Relaxed structures from a DFT study of Zn at the coincidence interface of Cu(111) with Ta-terminated WC-type TaN(0001)

They can include metastable forms and reference structures, such as a clean host or a free molecule. Learned potentials proposed many of the starting structures, and made any amorphous part.

A periodic cell (Cu83N27Ta36Zn), relaxed in r2SCAN with the first 30 atoms held:
147
Lattice="7.5849 4.3791 0 -7.5849 4.3791 0 0 0 25.7241" pbc="T T T"
N 2.486 1.462 21.23
N -0.05 2.927 21.23
N 5.007 2.927 21.23
N -2.579 4.377 21.23
N 2.478 4.377 21.23
N 7.535 4.377 21.23
N -0.042 5.841 21.23
N 5.015 5.841 21.23
N 2.478 7.306 21.23
Ta -0.865 1.463 22.699
Ta -3.431 2.9 22.699
Ta 1.626 2.899 22.699
Ta -5.96 4.403 22.699
Ta -0.904 4.404 22.699
Ta 4.153 4.404 22.699
Ta -3.393 5.842 22.699
Ta 1.664 5.842 22.699
Ta -0.902 7.279 22.699
Cu -1.906 1.466 25.014
Cu 0.795 1.462 24.975
Cu -5.442 3.501 25.014
Cu -0.385 3.5 25.014
Cu 4.672 3.501 25.014
Cu -2.908 3.8 25.014
Cu 2.149 3.8 25.014
Cu -4.434 5.844 25.014
Cu -1.733 5.841 24.975
Cu 0.622 5.845 25.014
Cu 3.324 5.841 24.975
Cu -0.38 8.179 25.014
Cu -0.483 0.77 1.364
Cu -4.221 2.915 1.365
Cu -1.733 2.921 1.358
Cu 0.836 2.915 1.364
Cu 3.324 2.922 1.357
Cu -5.55 5.079 1.365
Cu -3.011 5.149 1.365
Cu -0.494 5.079 1.366
Cu 2.045 5.149 1.365
Cu 4.563 5.079 1.366
Cu -1.692 7.294 1.365
Cu 0.796 7.3 1.358
Cu -2.993 2.184 3.43
Cu -0.465 2.198 3.427
Cu 2.065 2.184 3.427
Cu -6.798 4.378 3.428
Cu -4.261 4.381 3.424
Cu -1.742 4.378 3.429
Cu 0.795 4.38 3.425
Cu 3.316 4.379 3.43
Cu 5.852 4.381 3.424
Cu -2.993 6.578 3.428
Cu -0.463 6.562 3.429
Cu 2.064 6.576 3.429
Cu -1.728 1.461 5.489
Cu 0.798 1.46 5.486
Cu -2.999 3.648 5.492
Cu 2.059 3.647 5.49
Cu -5.525 3.652 5.489
Cu -0.469 3.652 5.49
Cu 4.59 3.653 5.492
Cu -4.256 5.841 5.489
Cu -1.731 5.839 5.49
Cu 0.8 5.838 5.491
Cu 3.326 5.839 5.494
Cu -0.469 8.026 5.49
Cu -0.461 0.723 7.549
Cu 0.79 2.92 7.549
Cu -5.517 5.117 7.548
Cu -4.269 2.921 7.556
Cu -1.734 2.922 7.554
Cu 3.33 2.924 7.555
Cu -2.991 5.104 7.554
Cu -0.461 5.115 7.553
Cu 2.067 5.1 7.556
Cu 4.599 5.118 7.556
Cu -1.736 7.299 7.554
Cu 0.799 7.295 7.555
Cu -3.023 2.224 9.622
Cu -0.49 2.156 9.604
Cu 2.047 2.228 9.604
Cu -6.744 4.374 9.603
Cu -4.257 4.38 9.625
Cu -1.692 4.386 9.618
Cu 0.798 4.378 9.625
Cu 3.372 4.387 9.621
Cu 5.856 4.378 9.625
Cu -3.006 6.533 9.62
Cu 2.048 6.526 9.623
Cu -0.491 6.597 9.619
Cu -1.911 1.452 11.7
Zn 0.798 1.46 11.711
Cu -5.424 3.494 11.704
Cu -0.385 3.51 11.697
Cu 4.684 3.5 11.7
Cu -2.907 3.8 11.698
Cu 2.152 3.807 11.701
Cu -4.419 5.839 11.694
Cu -1.729 5.839 11.74
Cu 0.624 5.832 11.697
Cu 3.327 5.839 11.736
Cu -0.38 8.164 11.695
Ta -0.871 1.462 14.024
Ta -3.432 2.9 14.014
Ta 1.628 2.905 14.024
Ta -5.958 4.398 14.025
Ta -0.904 4.405 14.018
Ta 4.153 4.404 14.015
Ta -3.392 5.84 14.017
Ta 1.663 5.84 14.014
Ta -0.906 7.278 14.018
N 2.487 1.462 15.487
N -0.052 2.928 15.487
N 5.005 2.927 15.486
N -2.579 4.377 15.486
N 2.478 4.377 15.486
N 7.533 4.376 15.487
N -0.043 5.841 15.486
N 5.014 5.841 15.485
N 2.477 7.306 15.486
Ta -0.891 1.462 16.912
Ta -3.419 2.922 16.91
Ta 1.638 2.922 16.912
Ta -5.947 4.381 16.912
Ta -0.89 4.381 16.911
Ta 4.166 4.381 16.91
Ta -3.419 5.841 16.911
Ta 1.637 5.841 16.91
Ta -0.89 7.301 16.911
N 2.481 1.462 18.359
N -0.048 2.922 18.359
N 5.009 2.922 18.358
N -2.576 4.381 18.358
N 2.48 4.381 18.358
N 7.537 4.381 18.359
N -0.047 5.841 18.358
N 5.009 5.841 18.358
N 2.48 7.301 18.358
Ta -0.891 1.462 19.806
Ta -3.418 2.922 19.806
Ta 1.638 2.922 19.806
Ta -5.947 4.381 19.806
Ta -0.89 4.381 19.806
Ta 4.167 4.381 19.806
Ta -3.419 5.841 19.806
Ta 1.637 5.841 19.806
Ta -0.89 7.301 19.806

A periodic cell (Cu83N27Ta36Zn), relaxed in r2SCAN with the first 30 atoms held:
147
Lattice="7.5849 4.3791 0 -7.5849 4.3791 0 0 0 25.7241" pbc="T T T"
N 2.486 1.462 21.23
N -0.05 2.927 21.23
N 5.007 2.927 21.23
N -2.579 4.377 21.23
N 2.478 4.377 21.23
N 7.535 4.377 21.23
N -0.042 5.841 21.23
N 5.015 5.841 21.23
N 2.478 7.306 21.23
Ta -0.865 1.463 22.699
Ta -3.431 2.9 22.699
Ta 1.626 2.899 22.699
Ta -5.96 4.403 22.699
Ta -0.904 4.404 22.699
Ta 4.153 4.404 22.699
Ta -3.393 5.842 22.699
Ta 1.664 5.842 22.699
Ta -0.902 7.279 22.699
Cu -1.906 1.466 25.014
Cu 0.795 1.462 24.975
Cu -5.442 3.501 25.014
Cu -0.385 3.5 25.014
Cu 4.672 3.501 25.014
Cu -2.908 3.8 25.014
Cu 2.149 3.8 25.014
Cu -4.434 5.844 25.014
Cu -1.733 5.841 24.975
Cu 0.622 5.845 25.014
Cu 3.324 5.841 24.975
Cu -0.38 8.179 25.014
Cu -0.485 0.772 1.363
Cu -4.223 2.917 1.365
Cu -1.735 2.924 1.358
Cu 0.833 2.917 1.364
Cu 3.322 2.924 1.357
Cu -5.553 5.081 1.365
Cu -0.497 5.081 1.366
Cu 4.561 5.081 1.366
Cu -3.014 5.151 1.364
Cu 2.042 5.151 1.364
Cu -1.695 7.297 1.365
Cu 0.793 7.302 1.358
Cu -2.997 2.188 3.429
Cu -0.469 2.202 3.426
Cu 2.06 2.188 3.425
Cu -6.802 4.382 3.428
Cu -4.267 4.384 3.424
Cu -1.747 4.383 3.429
Cu 0.79 4.385 3.424
Cu 3.311 4.382 3.428
Cu 5.849 4.386 3.425
Cu -2.997 6.581 3.427
Cu -0.468 6.567 3.429
Cu 2.059 6.579 3.428
Cu -1.734 1.467 5.49
Cu 0.791 1.465 5.486
Cu -5.532 3.654 5.488
Cu -3.007 3.653 5.492
Cu -0.478 3.658 5.488
Cu 2.051 3.652 5.488
Cu 4.584 3.659 5.488
Cu -4.264 5.846 5.487
Cu -1.739 5.844 5.491
Cu 0.792 5.844 5.491
Cu 3.319 5.842 5.492
Cu -0.475 8.032 5.492
Cu 0.775 2.93 7.546
Cu 3.324 2.932 7.548
Cu -5.527 5.116 7.543
Cu -0.471 0.729 7.553
Cu -4.277 2.925 7.556
Cu -1.743 2.929 7.556
Cu -3.001 5.108 7.553
Cu -0.473 5.123 7.553
Cu 2.057 5.108 7.553
Cu 4.59 5.124 7.554
Cu -1.746 7.306 7.555
Cu 0.789 7.303 7.559
Cu -3.03 2.23 9.622
Cu -0.508 2.157 9.62
Zn 2.024 2.235 9.633
Cu -6.763 4.381 9.621
Cu -4.266 4.379 9.632
Cu -1.701 4.391 9.62
Cu 0.78 4.401 9.63
Cu 3.363 4.406 9.623
Cu 5.842 4.384 9.628
Cu -3.009 6.535 9.623
Cu 2.037 6.538 9.623
Cu -0.503 6.607 9.623
Cu -1.909 1.457 11.701
Cu -5.451 3.503 11.702
Cu -0.387 3.505 11.7
Cu 4.665 3.5 11.702
Cu -2.919 3.8 11.699
Cu 2.14 3.823 11.719
Cu -4.446 5.826 11.719
Cu -1.744 5.84 11.741
Cu 0.611 5.844 11.706
Cu 3.323 5.853 11.74
Cu -0.401 8.178 11.697
Cu 0.776 1.455 11.753
Ta -0.866 1.461 14.018
Ta -3.431 2.9 14.017
Ta 1.625 2.897 14.021
Ta -5.958 4.403 14.018
Ta -0.901 4.404 14.017
Ta 4.154 4.404 14.016
Ta -3.389 5.841 14.02
Ta 1.665 5.84 14.017
Ta -0.902 7.278 14.016
N 2.488 1.461 15.487
N -0.05 2.926 15.487
N 5.007 2.927 15.487
N -2.577 4.377 15.487
N 2.479 4.376 15.486
N 7.535 4.377 15.486
N -0.041 5.841 15.486
N 5.015 5.841 15.486
N 2.478 7.305 15.486
Ta -0.89 1.462 16.911
Ta -3.418 2.922 16.911
Ta 1.639 2.922 16.911
Ta -5.946 4.38 16.911
Ta -0.889 4.381 16.911
Ta 4.167 4.381 16.91
Ta -3.418 5.841 16.911
Ta 1.638 5.841 16.911
Ta -0.889 7.301 16.91
N 2.482 1.462 18.359
N -0.047 2.922 18.358
N 5.009 2.922 18.358
N -2.576 4.381 18.358
N 2.481 4.381 18.358
N 7.538 4.381 18.358
N -0.047 5.841 18.358
N 5.01 5.841 18.358
N 2.481 7.301 18.358
Ta -0.89 1.462 19.806
Ta -3.418 2.922 19.806
Ta 1.639 2.922 19.806
Ta -5.946 4.381 19.806
Ta -0.89 4.381 19.806
Ta 4.167 4.381 19.806
Ta -3.419 5.841 19.806
Ta 1.638 5.841 19.806
Ta -0.889 7.301 19.806

A periodic cell (Cu83N27Ta36Zn), relaxed in r2SCAN with the first 30 atoms held:
147
Lattice="7.5849 4.3791 0 -7.5849 4.3791 0 0 0 25.7241" pbc="T T T"
N 2.486 1.462 21.23
N -0.05 2.927 21.23
N 5.007 2.927 21.23
N -2.579 4.377 21.23
N 2.478 4.377 21.23
N 7.535 4.377 21.23
N -0.042 5.841 21.23
N 5.015 5.841 21.23
N 2.478 7.306 21.23
Ta -0.865 1.463 22.699
Ta -3.431 2.9 22.699
Ta 1.626 2.899 22.699
Ta -5.96 4.403 22.699
Ta -0.904 4.404 22.699
Ta 4.153 4.404 22.699
Ta -3.393 5.842 22.699
Ta 1.664 5.842 22.699
Ta -0.902 7.279 22.699
Cu -1.906 1.466 25.014
Cu 0.795 1.462 24.975
Cu -5.442 3.501 25.014
Cu -0.385 3.5 25.014
Cu 4.672 3.501 25.014
Cu -2.908 3.8 25.014
Cu 2.149 3.8 25.014
Cu -4.434 5.844 25.014
Cu -1.733 5.841 24.975
Cu 0.622 5.845 25.014
Cu 3.324 5.841 24.975
Cu -0.38 8.179 25.014
Cu -0.483 0.771 1.364
Cu -4.22 2.916 1.364
Cu -1.733 2.923 1.357
Cu 0.836 2.916 1.365
Cu 3.324 2.922 1.357
Cu -5.55 5.08 1.365
Cu -0.493 5.081 1.366
Cu 2.046 5.149 1.365
Cu 4.563 5.08 1.366
Cu -3.011 5.15 1.364
Cu -1.692 7.295 1.365
Cu 0.796 7.302 1.357
Cu -2.992 2.185 3.428
Cu -0.466 2.2 3.428
Cu 2.064 2.186 3.428
Cu -6.798 4.381 3.428
Cu -4.261 4.383 3.422
Cu -1.741 4.381 3.428
Cu 0.796 4.382 3.426
Cu 3.316 4.378 3.429
Cu 5.852 4.383 3.425
Cu -2.992 6.579 3.428
Cu -0.462 6.566 3.429
Cu 2.064 6.578 3.427
Cu -1.73 1.464 5.491
Cu 0.794 1.464 5.487
Cu 2.058 3.648 5.494
Cu -5.525 3.655 5.486
Cu -2.998 3.65 5.488
Cu -0.47 3.656 5.492
Cu 4.589 3.653 5.493
Cu -4.256 5.843 5.487
Cu -1.727 5.843 5.488
Cu 0.802 5.843 5.491
Cu 3.326 5.837 5.488
Cu -0.469 8.031 5.493
Cu -4.267 2.916 7.544
Cu -5.524 5.123 7.543
Cu -2.984 5.109 7.544
Cu -0.465 0.728 7.555
Cu -1.732 2.925 7.559
Cu 0.787 2.924 7.556
Cu 3.326 2.922 7.559
Cu -0.458 5.121 7.555
Cu 2.067 5.102 7.555
Cu 4.595 5.117 7.556
Cu -1.736 7.303 7.556
Cu 0.799 7.303 7.558
Cu -3.015 2.214 9.624
Cu -0.483 2.156 9.623
Cu 2.029 2.236 9.626
Cu -6.76 4.389 9.622
Zn -4.26 4.384 9.636
Cu -1.678 4.39 9.624
Cu 0.798 4.382 9.628
Cu 3.367 4.387 9.622
Cu 5.854 4.383 9.631
Cu -3.001 6.545 9.625
Cu 2.042 6.523 9.625
Cu -0.49 6.605 9.622
Cu -1.899 1.458 11.703
Cu 0.791 1.459 11.744
Cu -5.441 3.494 11.716
Cu -0.372 3.505 11.702
Cu 4.678 3.509 11.704
Cu -2.897 3.804 11.717
Cu 2.147 3.808 11.703
Cu -1.731 5.848 11.744
Cu 0.623 5.836 11.7
Cu 3.331 5.843 11.744
Cu -4.44 5.851 11.717
Cu -0.385 8.177 11.703
Ta -0.865 1.462 14.02
Ta -3.433 2.897 14.021
Ta 1.626 2.9 14.017
Ta -5.961 4.406 14.021
Ta -0.903 4.404 14.017
Ta 4.153 4.403 14.02
Ta -3.39 5.84 14.021
Ta 1.664 5.84 14.016
Ta -0.903 7.279 14.02
N 2.487 1.462 15.488
N -0.051 2.927 15.487
N 5.006 2.926 15.488
N -2.579 4.375 15.488
N 2.478 4.377 15.487
N 7.533 4.378 15.489
N -0.042 5.841 15.487
N 5.014 5.841 15.489
N 2.477 7.307 15.487
Ta -0.891 1.462 16.912
Ta -3.419 2.922 16.913
Ta 1.638 2.922 16.911
Ta -5.947 4.381 16.912
Ta -0.89 4.381 16.911
Ta 4.167 4.381 16.912
Ta -3.418 5.841 16.912
Ta 1.638 5.841 16.911
Ta -0.89 7.301 16.912
N 2.481 1.462 18.359
N -0.048 2.922 18.359
N 5.009 2.922 18.36
N -2.576 4.381 18.359
N 2.48 4.381 18.359
N 7.537 4.381 18.359
N -0.047 5.841 18.359
N 5.01 5.841 18.36
N 2.48 7.301 18.359
Ta -0.89 1.462 19.806
Ta -3.418 2.922 19.806
Ta 1.639 2.922 19.806
Ta -5.947 4.381 19.806
Ta -0.89 4.381 19.806
Ta 4.167 4.381 19.806
Ta -3.419 5.841 19.806
Ta 1.638 5.841 19.806
Ta -0.89 7.301 19.806

A periodic cell (Cu83N27Ta36Zn), relaxed in r2SCAN with the first 30 atoms held:
147
Lattice="7.5849 4.3791 0 -7.5849 4.3791 0 0 0 25.7241" pbc="T T T"
N 2.486 1.462 21.23
N -0.05 2.927 21.23
N 5.007 2.927 21.23
N -2.579 4.377 21.23
N 2.478 4.377 21.23
N 7.535 4.377 21.23
N -0.042 5.841 21.23
N 5.015 5.841 21.23
N 2.478 7.306 21.23
Ta -0.865 1.463 22.699
Ta -3.431 2.9 22.699
Ta 1.626 2.899 22.699
Ta -5.96 4.403 22.699
Ta -0.904 4.404 22.699
Ta 4.153 4.404 22.699
Ta -3.393 5.842 22.699
Ta 1.664 5.842 22.699
Ta -0.902 7.279 22.699
Cu -1.906 1.466 25.014
Cu 0.795 1.462 24.975
Cu -5.442 3.501 25.014
Cu -0.385 3.5 25.014
Cu 4.672 3.501 25.014
Cu -2.908 3.8 25.014
Cu 2.149 3.8 25.014
Cu -4.434 5.844 25.014
Cu -1.733 5.841 24.975
Cu 0.622 5.845 25.014
Cu 3.324 5.841 24.975
Cu -0.38 8.179 25.014
Cu -0.477 0.779 1.364
Cu -4.215 2.925 1.364
Cu -1.726 2.931 1.357
Cu 0.842 2.925 1.363
Cu 3.33 2.931 1.356
Cu -5.545 5.088 1.366
Cu -0.488 5.088 1.366
Cu 4.569 5.089 1.366
Cu -3.005 5.158 1.364
Cu 2.052 5.158 1.363
Cu -1.686 7.304 1.364
Cu 0.802 7.31 1.358
Cu -2.98 2.202 3.427
Cu -0.452 2.216 3.426
Cu 2.076 2.201 3.426
Cu -6.787 4.395 3.43
Cu -4.25 4.398 3.425
Cu -1.731 4.396 3.43
Cu 0.807 4.399 3.422
Cu 3.327 4.397 3.426
Cu 5.864 4.399 3.425
Cu -2.982 6.595 3.426
Cu -0.453 6.581 3.428
Cu 2.075 6.594 3.426
Cu -1.71 1.488 5.488
Cu 0.816 1.485 5.487
Cu -5.509 3.675 5.491
Cu -2.982 3.673 5.492
Cu -0.451 3.679 5.487
Cu 2.076 3.674 5.484
Cu 4.605 3.679 5.487
Cu -4.24 5.865 5.489
Cu -1.717 5.865 5.49
Cu 0.816 5.867 5.488
Cu 3.344 5.865 5.487
Cu -0.453 8.052 5.493
Cu 0.813 2.955 7.544
Cu 3.349 2.955 7.55
Cu 2.091 5.137 7.544
Cu -0.443 5.153 7.548
Cu 4.624 5.152 7.548
Cu -0.436 0.758 7.551
Cu -4.244 2.952 7.553
Cu -1.706 2.958 7.554
Cu -5.496 5.144 7.55
Cu -2.97 5.136 7.555
Cu -1.719 7.336 7.553
Cu 0.819 7.332 7.561
Cu -0.449 2.195 9.613
Cu -2.987 2.268 9.611
Cu 2.063 2.252 9.595
Cu -6.72 4.422 9.627
Cu -4.228 4.417 9.627
Cu -1.664 4.425 9.623
Cu 0.82 4.43 9.601
Cu 3.408 4.43 9.602
Cu 5.895 4.424 9.623
Cu -2.982 6.572 9.619
Cu -0.473 6.646 9.618
Cu 2.077 6.572 9.619
Cu -1.861 1.517 11.681
Cu 0.83 1.512 11.743
Cu -5.39 3.551 11.695
Cu -0.341 3.559 11.689
Cu 4.753 3.556 11.692
Cu -2.879 3.837 11.715
Zn 2.186 3.841 11.66
Cu -4.396 5.883 11.685
Cu -1.706 5.874 11.74
Cu 0.646 5.913 11.686
Cu 3.371 5.892 11.731
Cu -0.341 8.233 11.721
Ta -0.866 1.455 14.012
Ta -3.434 2.899 14.017
Ta 1.62 2.893 14.043
Ta -5.964 4.399 14.015
Ta -0.909 4.399 14.017
Ta 4.144 4.399 14.015
Ta -3.393 5.833 14.016
Ta 1.665 5.832 14.015
Ta -0.905 7.279 14.015
N 2.484 1.456 15.489
N -0.056 2.922 15.489
N 5.003 2.923 15.484
N -2.581 4.373 15.486
N 2.475 4.373 15.492
N 7.532 4.373 15.484
N -0.045 5.837 15.484
N 5.011 5.836 15.483
N 2.474 7.302 15.485
Ta -0.894 1.458 16.91
Ta -3.421 2.918 16.91
Ta 1.636 2.918 16.916
Ta -5.949 4.377 16.91
Ta -0.892 4.378 16.911
Ta 4.165 4.377 16.91
Ta -3.421 5.838 16.911
Ta 1.635 5.838 16.91
Ta -0.893 7.297 16.909
N 2.48 1.459 18.359
N -0.05 2.92 18.359
N 5.007 2.92 18.358
N -2.578 4.379 18.358
N 2.479 4.379 18.36
N 7.535 4.379 18.358
N -0.048 5.839 18.358
N 5.008 5.839 18.358
N 2.479 7.299 18.358
Ta -0.891 1.46 19.806
Ta -3.419 2.921 19.805
Ta 1.638 2.921 19.807
Ta -5.947 4.379 19.806
Ta -0.891 4.38 19.806
Ta 4.166 4.38 19.806
Ta -3.42 5.84 19.806
Ta 1.637 5.84 19.806
Ta -0.891 7.3 19.805

A periodic cell (Cu84N27Ta36Zn), relaxed in r2SCAN with the first 30 atoms held:
148
Lattice="7.5849 4.3791 0 -7.5849 4.3791 0 0 0 25.7241" pbc="T T T"
N 2.486 1.462 21.23
N -0.05 2.927 21.23
N 5.007 2.927 21.23
N -2.579 4.377 21.23
N 2.478 4.377 21.23
N 7.535 4.377 21.23
N -0.042 5.841 21.23
N 5.015 5.841 21.23
N 2.478 7.306 21.23
Ta -0.865 1.463 22.699
Ta -3.431 2.9 22.699
Ta 1.626 2.899 22.699
Ta -5.96 4.403 22.699
Ta -0.904 4.404 22.699
Ta 4.153 4.404 22.699
Ta -3.393 5.842 22.699
Ta 1.664 5.842 22.699
Ta -0.902 7.279 22.699
Cu -1.906 1.466 25.014
Cu 0.795 1.462 24.975
Cu -5.442 3.501 25.014
Cu -0.385 3.5 25.014
Cu 4.672 3.501 25.014
Cu -2.908 3.8 25.014
Cu 2.149 3.8 25.014
Cu -4.434 5.844 25.014
Cu -1.733 5.841 24.975
Cu 0.622 5.845 25.014
Cu 3.324 5.841 24.975
Cu -0.38 8.179 25.014
Cu -1.729 2.921 1.348
Cu 3.328 2.921 1.344
Cu 0.799 7.301 1.342
Cu -0.48 0.772 1.353
Cu -4.215 2.914 1.352
Cu 0.84 2.914 1.351
Cu -5.546 5.077 1.352
Cu -0.492 5.078 1.353
Cu 2.046 5.149 1.351
Cu 4.565 5.079 1.352
Cu -3.008 5.15 1.351
Cu -1.688 7.297 1.351
Cu -2.985 2.182 3.409
Cu -0.458 2.2 3.409
Cu 2.071 2.182 3.4
Cu -6.789 4.378 3.401
Cu -4.251 4.377 3.399
Cu -1.737 4.378 3.41
Cu 0.796 4.379 3.4
Cu 3.318 4.378 3.401
Cu 5.859 4.387 3.4
Cu -2.986 6.579 3.4
Cu -0.459 6.566 3.4
Cu 2.067 6.574 3.4
Cu -5.511 3.644 5.448
Cu 2.06 3.648 5.445
Cu 4.599 3.659 5.444
Cu -4.245 5.835 5.443
Cu 0.797 5.84 5.448
Cu -0.456 8.038 5.448
Cu -1.717 1.468 5.469
Cu 0.809 1.459 5.451
Cu -2.987 3.641 5.47
Cu -0.469 3.653 5.47
Cu -1.723 5.844 5.451
Cu 3.33 5.837 5.452
Cu -0.446 0.738 7.521
Cu -4.249 2.909 7.521
Cu 0.792 2.912 7.501
Cu 3.336 2.923 7.465
Cu -5.506 5.092 7.485
Cu -2.969 5.103 7.499
Cu -0.467 5.117 7.521
Cu 2.051 5.115 7.487
Cu 4.6 5.13 7.502
Cu -1.706 7.317 7.486
Cu 0.808 7.301 7.502
Cu -1.721 2.922 7.569
Cu 2.073 2.154 9.479
Cu 0.806 4.343 9.541
Cu -4.212 4.396 9.537
Cu 3.307 4.399 9.482
Cu 5.834 4.405 9.541
Cu -2.95 6.589 9.478
Cu -0.465 2.131 9.636
Cu -3.028 2.232 9.639
Cu -6.77 4.361 9.576
Cu -1.661 4.401 9.637
Cu -0.441 6.583 9.575
Cu 2.056 6.575 9.578
Cu 2.053 3.446 11.519
Cu 4.44 3.765 11.521
Cu -4.063 5.918 11.511
Cu 1.271 1.115 11.704
Cu 2.801 5.61 11.709
Cu -1.651 6.405 11.701
Zn 0.801 7.295 11.709
Cu -4.583 3.58 11.796
Cu 6.72 4.498 11.799
Cu 0.278 5.055 11.8
Cu -2.515 1.76 11.919
Cu -0.33 2.81 11.918
Cu -2.333 4.175 11.915
Ta 1.619 2.913 13.996
Ta -5.956 4.384 14.037
Ta 4.168 4.401 13.997
Ta -3.402 5.828 13.994
Ta 1.647 5.845 14.039
Ta -0.89 7.29 14.036
Ta -0.894 1.462 14.069
Ta -3.415 2.923 14.068
Ta -0.889 4.376 14.068
N 2.48 1.461 15.48
N -0.046 2.922 15.506
N 5.009 2.921 15.481
N -2.578 4.382 15.505
N 2.48 4.382 15.482
N 7.537 4.376 15.505
N -0.044 5.843 15.505
N 5.009 5.838 15.506
N 2.477 7.303 15.505
Ta -0.889 1.46 16.93
Ta -3.42 2.921 16.93
Ta 1.641 2.921 16.911
Ta -5.946 4.382 16.921
Ta -0.89 4.382 16.93
Ta 4.165 4.378 16.911
Ta -3.42 5.843 16.91
Ta 1.639 5.84 16.921
Ta -0.892 7.3 16.921
N 2.482 1.463 18.361
N -0.045 2.922 18.367
N 5.007 2.922 18.361
N -2.578 4.383 18.367
N 2.482 4.379 18.361
N 7.538 4.38 18.368
N -0.047 5.842 18.368
N 5.008 5.838 18.367
N 2.479 7.301 18.368
Ta -0.89 1.462 19.812
Ta -3.418 2.922 19.812
Ta 1.639 2.922 19.808
Ta -5.946 4.381 19.81
Ta -0.89 4.381 19.812
Ta 4.167 4.38 19.808
Ta -3.419 5.841 19.808
Ta 1.638 5.84 19.81
Ta -0.89 7.301 19.81

A periodic cell (Cu84N27Ta36Zn), relaxed in r2SCAN with the first 30 atoms held:
148
Lattice="7.5849 4.3791 0 -7.5849 4.3791 0 0 0 25.7241" pbc="T T T"
N 2.486 1.462 21.23
N -0.05 2.927 21.23
N 5.007 2.927 21.23
N -2.579 4.377 21.23
N 2.478 4.377 21.23
N 7.535 4.377 21.23
N -0.042 5.841 21.23
N 5.015 5.841 21.23
N 2.478 7.306 21.23
Ta -0.865 1.463 22.699
Ta -3.431 2.9 22.699
Ta 1.626 2.899 22.699
Ta -5.96 4.403 22.699
Ta -0.904 4.404 22.699
Ta 4.153 4.404 22.699
Ta -3.393 5.842 22.699
Ta 1.664 5.842 22.699
Ta -0.902 7.279 22.699
Cu -1.906 1.466 25.014
Cu 0.795 1.462 24.975
Cu -5.442 3.501 25.014
Cu -0.385 3.5 25.014
Cu 4.672 3.501 25.014
Cu -2.908 3.8 25.014
Cu 2.149 3.8 25.014
Cu -4.434 5.844 25.014
Cu -1.733 5.841 24.975
Cu 0.622 5.845 25.014
Cu 3.324 5.841 24.975
Cu -0.38 8.179 25.014
Cu -0.49 0.772 1.35
Cu -1.738 2.924 1.343
Cu 3.32 2.924 1.346
Cu 0.791 7.302 1.345
Cu -4.224 2.919 1.351
Cu 0.833 2.917 1.352
Cu -5.557 5.08 1.35
Cu -0.498 5.079 1.352
Cu 4.557 5.081 1.354
Cu -3.017 5.153 1.352
Cu 2.041 5.152 1.35
Cu -1.696 7.295 1.351
Cu -3.002 2.191 3.404
Cu -0.476 2.2 3.399
Cu 2.057 2.186 3.405
Cu -6.809 4.381 3.4
Cu -4.27 4.389 3.399
Cu -1.749 4.383 3.401
Cu 0.789 4.382 3.398
Cu 3.305 4.383 3.408
Cu 5.84 4.384 3.4
Cu -3.001 6.584 3.407
Cu -0.472 6.565 3.402
Cu 2.056 6.581 3.401
Cu 0.781 1.462 5.445
Cu -5.534 3.659 5.445
Cu -0.481 3.651 5.446
Cu 0.789 5.84 5.446
Cu -0.486 8.034 5.449
Cu -1.751 1.468 5.453
Cu 2.048 3.647 5.461
Cu -3.007 3.664 5.454
Cu 4.57 3.662 5.467
Cu -1.743 5.846 5.452
Cu 3.312 5.847 5.454
Cu -4.264 5.852 5.462
Cu -0.499 0.745 7.492
Cu -4.259 2.938 7.493
Cu -1.749 2.929 7.511
Cu 0.769 2.92 7.503
Cu 3.315 2.932 7.547
Cu -5.537 5.13 7.488
Cu -3.001 5.125 7.527
Cu -0.483 5.1 7.487
Cu 2.059 5.104 7.5
Cu 4.567 5.127 7.528
Cu -1.76 7.301 7.503
Cu 0.783 7.305 7.473
Cu 5.837 4.347 9.544
Cu -6.834 4.407 9.484
Cu -4.31 4.405 9.539
Cu 0.803 4.405 9.532
Cu -0.489 6.534 9.485
Cu 2.082 6.585 9.485
Cu -2.987 2.213 9.603
Cu -0.51 2.207 9.599
Cu 1.987 2.247 9.554
Cu -1.749 4.355 9.598
Cu 3.367 4.406 9.634
Cu -3.028 6.519 9.633
Cu -5.702 3.745 11.523
Cu 0.966 5.91 11.522
Cu -0.494 7.829 11.517
Cu 0.258 1.236 11.717
Cu -1.285 5.483 11.71
Cu 3.397 6.409 11.711
Zn 2.554 1.766 11.808
Cu -1.728 2.917 11.751
Cu 0.459 3.58 11.791
Cu -3.405 4.465 11.802
Cu 5.327 5.074 11.795
Cu 4.734 2.828 11.92
Cu 2.712 4.187 11.924
Ta -0.887 1.47 14.036
Ta -3.41 2.912 14.033
Ta -5.94 4.405 13.998
Ta -0.897 4.377 14.03
Ta 1.66 5.828 13.996
Ta -0.906 7.291 13.995
Ta 1.639 2.921 14.074
Ta 4.171 4.38 14.069
Ta -3.42 5.84 14.071
N 2.483 1.459 15.51
N -0.05 2.924 15.506
N 5.014 2.923 15.505
N -2.573 4.377 15.504
N 2.48 4.383 15.505
N 7.539 4.382 15.48
N -0.046 5.84 15.479
N 5.014 5.844 15.505
N 2.483 7.301 15.481
Ta -0.888 1.46 16.921
Ta -3.418 2.922 16.921
Ta 1.639 2.921 16.931
Ta -5.947 4.378 16.911
Ta -0.887 4.383 16.92
Ta 4.168 4.382 16.93
Ta -3.416 5.84 16.93
Ta 1.638 5.843 16.91
Ta -0.885 7.301 16.91
N 2.481 1.459 18.368
N -0.048 2.922 18.368
N 5.013 2.922 18.367
N -2.574 4.38 18.367
N 2.48 4.384 18.367
N 7.54 4.379 18.361
N -0.045 5.843 18.36
N 5.011 5.842 18.367
N 2.48 7.301 18.361
Ta -0.89 1.461 19.81
Ta -3.418 2.922 19.81
Ta 1.639 2.922 19.812
Ta -5.946 4.38 19.808
Ta -0.889 4.381 19.81
Ta 4.168 4.381 19.812
Ta -3.418 5.841 19.812
Ta 1.638 5.841 19.808
Ta -0.889 7.301 19.808
